Relaxed structures from a DFT study of Ru(tmm)(CO)3 adsorbed on Ru/Si-terminated CsCl-type RuSi(110) precovered with 2.4 tmm per nm²

They can include metastable forms and reference structures, such as a clean host or a free molecule. Learned potentials proposed many of the starting structures, and made any amorphous part.

A slab (C23H30O3Ru57Si56), relaxed in rev-vdW-DF2 with the first 56 atoms held:
169
Lattice="14.3579 0 0 -4.786 11.8446 0 0 0 27.5" pbc="T T F"
Si 3.59 0 6
Si 10.768 0 6
Ru 1.196 0.846 6
Ru 8.375 0.846 6
Si 5.982 1.692 6
Si 13.161 1.692 6
Ru 3.59 2.538 6
Ru 10.768 2.538 6
Si 1.196 3.384 6
Si 8.375 3.384 6
Ru -1.196 4.23 6
Ru 5.982 4.23 6
Si 3.59 5.076 6
Si 10.768 5.076 6
Ru 1.196 5.922 6
Ru 8.375 5.922 6
Si -1.196 6.768 6
Si 5.982 6.768 6
Ru 3.59 7.614 6
Ru 10.768 7.614 6
Si 1.197 8.46 6
Si 8.375 8.46 6
Ru -1.196 9.306 6
Ru 5.982 9.306 6
Si -3.59 10.152 6
Si 3.59 10.152 6
Ru 1.197 10.999 6
Ru 8.375 10.999 6
Si 0 0 8.072
Si 7.179 0 8.072
Ru 4.786 0.846 8.072
Ru 11.965 0.846 8.072
Si 2.393 1.692 8.072
Si 9.572 1.692 8.072
Ru 0 2.538 8.072
Ru 7.179 2.538 8.072
Si 4.786 3.384 8.072
Si 11.965 3.384 8.072
Ru 2.393 4.23 8.072
Ru 9.572 4.23 8.072
Si 0 5.076 8.072
Si 7.179 5.076 8.072
Ru -2.393 5.922 8.072
Ru 4.786 5.922 8.072
Si 2.393 6.768 8.072
Si 9.572 6.768 8.072
Ru 0 7.614 8.072
Ru 7.179 7.614 8.072
Si -2.393 8.46 8.072
Si 4.786 8.46 8.072
Ru 2.393 9.306 8.072
Ru 9.572 9.306 8.072
Si 0 10.152 8.072
Si 7.179 10.152 8.072
Ru -2.393 10.999 8.072
Ru 4.786 10.999 8.072
Ru 1.155 0.801 10.036
Ru 3.56 2.57 10.011
Ru 5.986 4.257 10.033
Ru 8.417 0.801 10.128
Ru 10.768 2.542 10.079
Ru -1.219 4.27 10.095
Ru 1.202 5.921 10.122
Ru 8.379 5.98 10.091
Ru 3.579 7.59 10.118
Ru 10.788 7.579 10.071
Ru -1.136 9.306 10.064
Ru 5.971 9.281 10.094
Ru 1.224 11.001 10.115
Ru 8.34 10.974 10.076
Si 3.561 0.02 10.161
Si 10.792 0 10.202
Si 5.944 1.727 10.162
Si 13.171 1.7 10.152
Si 1.227 3.352 10.21
Si 8.346 3.401 10.175
Si 10.751 5.071 10.184
Si 6.012 6.732 10.25
Si 1.193 8.458 10.228
Si 8.401 8.472 10.183
Si -3.555 10.136 10.169
Si 3.599 10.163 10.244
Si 3.614 5.04 10.257
Si -1.219 6.799 10.267
Ru 4.656 0.946 12.074
Ru 12.021 0.89 12.109
Ru 0.011 2.506 12.096
Ru 7.136 2.537 12.092
Ru 9.539 4.213 12.108
Si 0.018 5.033 12.147
Si 4.783 8.439 12.11
Ru 9.632 9.335 12.096
Ru -2.382 10.995 12.114
Si 9.589 1.69 12.165
Ru 2.38 4.242 12.24
Ru 4.862 5.921 12.249
Ru 11.945 5.891 12.23
Si 2.396 6.765 12.237
Si 9.603 6.796 12.187
Ru -0.036 7.604 12.236
Ru 7.211 7.694 12.218
Ru 2.408 9.327 12.211
Si -0.049 10.152 12.221
Si 7.244 10.188 12.216
Ru 4.884 10.948 12.226
Si 0.059 0.033 12.297
Si 11.988 3.395 12.271
Si 6.973 0.069 12.367
Si 7.169 4.908 12.713
Si 2.277 1.575 12.796
Si 4.822 3.365 12.807
Si -2.426 8.596 12.786
C 7.223 0.194 14.327
C 5.135 6.464 14.407
C 2.624 9.559 14.42
C 3.301 10.834 14.439
C -2.216 5.849 14.5
C 6.585 6.591 14.541
C -0.133 7.247 14.469
C 7.235 7.838 14.513
C 4.715 10.962 14.481
H 7.713 1.128 14.637
C 2.302 4.229 14.563
C 7.363 5.327 14.609
C -1.561 7.113 14.623
H -1.601 4.978 14.739
H 0.438 6.347 14.719
H 4.612 7.395 14.659
C -2.365 8.343 14.724
H 6.644 8.725 14.748
H 6.256 0.075 14.833
H 9.903 0.07 14.831
C 2.385 1.749 14.792
C 3.047 3.042 14.808
C 4.514 3.049 14.765
H 1.24 4.175 14.817
H 2.773 5.177 14.828
H 8.275 7.891 14.841
H 3.2 8.723 14.83
H 1.608 9.597 14.823
H 8.413 5.469 14.895
H 11.13 5.788 14.912
H 0.289 8.146 14.925
H 5.264 10.09 14.85
H 11.18 2.055 14.961
H 4.723 5.637 14.991
H 1.347 1.749 15.148
H 4.963 2.103 15.092
H 10.987 8.204 15.14
H 2.968 0.923 15.212
H -0.809 2.594 15.223
H 6.898 4.561 15.244
H -1.846 9.188 15.193
H 4.961 3.882 15.32
O 8.461 10.671 15.638
C 11.024 2.304 16.013
H 9.985 2.359 16.349
C -0.993 2.844 16.273
C 8.121 11.562 16.287
C 12.012 3.098 16.684
H -0.177 3.334 16.808
Ru 12.383 1.177 17.419
C 11.821 3.257 18.095
C 10.996 0.222 18.34
H 10.805 3.333 18.485
C 13.78 0.909 18.706
H 12.597 3.751 18.681
O 5.346 11.52 18.871
O 0.271 0.792 19.477

A slab (C23H30O3Ru57Si56), relaxed in rev-vdW-DF2 with the first 56 atoms held:
169
Lattice="14.3579 0 0 -4.786 11.8446 0 0 0 27.5" pbc="T T F"
Si 3.59 0 6
Si 10.768 0 6
Ru 1.196 0.846 6
Ru 8.375 0.846 6
Si 5.982 1.692 6
Si 13.161 1.692 6
Ru 3.59 2.538 6
Ru 10.768 2.538 6
Si 1.196 3.384 6
Si 8.375 3.384 6
Ru -1.196 4.23 6
Ru 5.982 4.23 6
Si 3.59 5.076 6
Si 10.768 5.076 6
Ru 1.196 5.922 6
Ru 8.375 5.922 6
Si -1.196 6.768 6
Si 5.982 6.768 6
Ru 3.59 7.614 6
Ru 10.768 7.614 6
Si 1.197 8.46 6
Si 8.375 8.46 6
Ru -1.196 9.306 6
Ru 5.982 9.306 6
Si -3.59 10.152 6
Si 3.59 10.152 6
Ru 1.197 10.999 6
Ru 8.375 10.999 6
Si 0 0 8.072
Si 7.179 0 8.072
Ru 4.786 0.846 8.072
Ru 11.965 0.846 8.072
Si 2.393 1.692 8.072
Si 9.572 1.692 8.072
Ru 0 2.538 8.072
Ru 7.179 2.538 8.072
Si 4.786 3.384 8.072
Si 11.965 3.384 8.072
Ru 2.393 4.23 8.072
Ru 9.572 4.23 8.072
Si 0 5.076 8.072
Si 7.179 5.076 8.072
Ru -2.393 5.922 8.072
Ru 4.786 5.922 8.072
Si 2.393 6.768 8.072
Si 9.572 6.768 8.072
Ru 0 7.614 8.072
Ru 7.179 7.614 8.072
Si -2.393 8.46 8.072
Si 4.786 8.46 8.072
Ru 2.393 9.306 8.072
Ru 9.572 9.306 8.072
Si 0 10.152 8.072
Si 7.179 10.152 8.072
Ru -2.393 10.999 8.072
Ru 4.786 10.999 8.072
Ru 1.208 0.891 10.07
Ru 8.389 0.89 10.068
Ru 3.59 2.55 10.124
Ru 10.772 2.549 10.125
Ru -1.197 4.219 10.126
Ru 5.981 4.218 10.123
Ru 1.186 5.877 10.07
Ru 8.364 5.877 10.069
Ru 3.63 7.589 10.074
Ru 10.811 7.59 10.069
Ru -1.198 9.306 10.083
Ru 5.98 9.305 10.085
Ru 1.15 11.023 10.066
Ru 8.33 11.021 10.068
Si 3.568 -0.001 10.18
Si 1.197 3.384 10.228
Si 8.377 3.383 10.227
Si -1.175 6.77 10.179
Si 6.006 6.771 10.182
Si 1.211 8.446 10.16
Si 8.39 8.445 10.162
Si -3.603 10.171 10.162
Si 3.576 10.171 10.163
Si 5.962 11.843 10.183
Si 6 1.657 10.256
Si 13.178 1.656 10.258
Si 3.574 5.11 10.253
Si 10.752 5.111 10.257
Si 4.786 3.388 12.122
Si 11.966 3.382 12.124
Ru 0.018 7.632 12.102
Ru 7.203 7.634 12.107
Ru 2.39 9.318 12.082
Ru 9.572 9.311 12.084
Ru -2.408 10.979 12.106
Ru 4.769 10.979 12.11
Ru 4.757 0.848 12.225
Ru 11.938 0.842 12.228
Si 2.369 1.67 12.231
Si 9.547 1.667 12.232
Ru 0.001 2.499 12.238
Ru 7.181 2.498 12.234
Ru 2.395 4.271 12.235
Ru 9.571 4.264 12.235
Si 0.022 5.096 12.232
Si 7.206 5.098 12.228
Ru -2.367 5.926 12.227
Ru 4.82 5.927 12.223
Si -2.415 8.441 12.202
Si 4.774 8.446 12.208
Si 0.023 10.177 12.198
Si 7.197 10.171 12.211
Si 2.342 6.89 12.674
Si 9.52 6.887 12.7
Si -4.72 11.73 12.709
Si 2.458 11.735 12.723
C 4.822 1.046 14.479
C 12.024 0.993 14.487
C -0.238 2.395 14.483
C 6.931 2.416 14.481
C 2.63 4.399 14.478
C 9.791 4.364 14.485
C 11.904 5.728 14.477
C 4.736 5.787 14.482
C 13.448 1.126 14.618
C 6.247 1.156 14.617
C 10.478 5.622 14.612
C 3.311 5.664 14.601
C 2.49 6.877 14.644
H 4.266 1.948 14.749
C 9.666 6.841 14.67
C 2.285 11.789 14.688
C 9.492 11.765 14.68
H 11.454 1.883 14.769
H -0.835 3.261 14.787
H 6.34 3.29 14.772
H 3.223 3.533 14.788
H 10.377 3.489 14.785
H -1.9 4.829 14.761
H 5.301 4.897 14.773
H 4.366 0.138 14.88
H 11.595 0.07 14.888
H 0.768 2.415 14.911
H 7.936 2.427 14.911
H 1.624 4.392 14.906
H 8.782 4.359 14.904
H -2.009 6.634 14.893
H 5.166 6.712 14.879
H 10.186 7.74 15.021
H 3.003 7.778 14.997
H 1.778 10.889 15.05
H 8.986 10.862 15.041
H 0.908 0.057 15.135
H 8.679 6.722 15.13
H 1.501 6.752 15.096
H 8.052 0.081 15.157
H -1.386 8.509 15.156
H -0.213 9.914 15.295
C -0.941 9.274 15.794
C -1.687 9.786 16.907
H -2.976 8.024 17.016
O -0.151 5.554 17.107
H -0.245 11.375 17.309
C -0.185 6.673 17.388
O 2.712 9.181 17.426
C -2.496 8.817 17.591
C 1.601 8.915 17.586
Ru -0.268 8.544 17.811
C -0.966 10.689 17.757
H -2.997 9.107 18.515
H -1.429 11.023 18.687
C -0.239 8.346 19.722
O -0.255 8.252 20.87
